Relaxed crystal structures

Ru2TiAl (P4/mmm), relaxed in r2SCAN:
{"group": "P4/mmm", "cell": {"a": 4.254, "c": 3.05}, "sites": [["Ti", "1a", 0, 0, 0], ["Al", "1c", 0.5, 0.5, 0], ["Ru", "2e", 0, 0.5, 0.5]]}

Ir2TiAl (P4/mmm), relaxed in r2SCAN:
{"group": "P4/mmm", "cell": {"a": 4.106, "c": 3.386}, "sites": [["Ti", "1a", 0, 0, 0], ["Al", "1c", 0.5, 0.5, 0], ["Ir", "2e", 0, 0.5, 0.5]]}

Ti3Ir4Al (I4/mmm), relaxed in r2SCAN:
{"group": "I4/mmm", "cell": {"a": 5.831, "c": 6.859}, "sites": [["Al", "2a", 0, 0, 0], ["Ti", "2b", 0, 0, 0.5], ["Ti", "4c", 0, 0.5, 0], ["Ir", "8f", 0.25, 0.25, 0.25]]}

Ir2TiAl (I4/mmm), relaxed in OFR2:
{"group": "I4/mmm", "cell": {"a": 4.091, "c": 6.742}, "sites": [["Ir", "4d", 0, 0.5, 0.25], ["Ti", "2a", 0, 0, 0], ["Al", "2b", 0, 0, 0.5]]}

TiTaAl2 (P4/mmm), relaxed in OFR2:
{"group": "P4/mmm", "cell": {"a": 3.963, "c": 4.076}, "sites": [["Ti", "1a", 0, 0, 0], ["Ta", "1c", 0.5, 0.5, 0], ["Al", "2e", 0, 0.5, 0.5]]}

TiMoAl2 (P4/mmm), relaxed in r2SCAN:
{"group": "P4/mmm", "cell": {"a": 3.835, "c": 4.184}, "sites": [["Ti", "1a", 0, 0, 0], ["Mo", "1c", 0.5, 0.5, 0], ["Al", "2e", 0, 0.5, 0.5]]}

Ti2Zn5Al (I4/mmm), relaxed in r2SCAN:
{"group": "I4/mmm", "cell": {"a": 5.473, "c": 7.83}, "sites": [["Al", "2a", 0, 0, 0], ["Zn", "2b", 0, 0, 0.5], ["Ti", "4c", 0, 0.5, 0], ["Zn", "8f", 0.25, 0.25, 0.25]]}

Ru2TiAl (Pmma), relaxed in OFR2:
{"group": "Pmma", "cell": {"a": 4.257, "b": 3.041, "c": 8.483}, "sites": [["Al", "2e", 0.25, 0, 0.1264], ["Ti", "2e", 0.25, 0, 0.6343], ["Ru", "2f", 0.25, 0.5, 0.8792], ["Ru", "2f", 0.25, 0.5, 0.3773]]}

TiRuIrAl (Pmma), relaxed in r2SCAN:
{"group": "Pmma", "cell": {"a": 4.262, "b": 3.042, "c": 8.599}, "sites": [["Al", "2e", 0.25, 0, 0.127], ["Ti", "2e", 0.25, 0, 0.6273], ["Ir", "2f", 0.25, 0.5, 0.8778], ["Ru", "2f", 0.25, 0.5, 0.3746]]}

Ru2TiAl (Pmma), relaxed in r2SCAN:
{"group": "Pmma", "cell": {"a": 4.27, "b": 3.048, "c": 8.508}, "sites": [["Al", "2e", 0.25, 0, 0.1258], ["Ti", "2e", 0.25, 0, 0.6345], ["Ru", "2f", 0.25, 0.5, 0.8791], ["Ru", "2f", 0.25, 0.5, 0.3769]]}

Ru2TiAl (I4/mmm), relaxed in r2SCAN:
{"group": "I4/mmm", "cell": {"a": 4.275, "c": 12.107}, "sites": [["Ti", "4e", 0, 0, 0.1269], ["Al", "4e", 0, 0, 0.3763], ["Ru", "4c", 0, 0.5, 0], ["Ru", "4d", 0, 0.5, 0.25]]}

Ru2TiAl (P4/mmm), relaxed in r2SCAN:
{"group": "P4/mmm", "cell": {"a": 3.035, "c": 6.015}, "sites": [["Al", "1a", 0, 0, 0], ["Ti", "1b", 0, 0, 0.5], ["Ru", "2h", 0.5, 0.5, 0.2471]]}
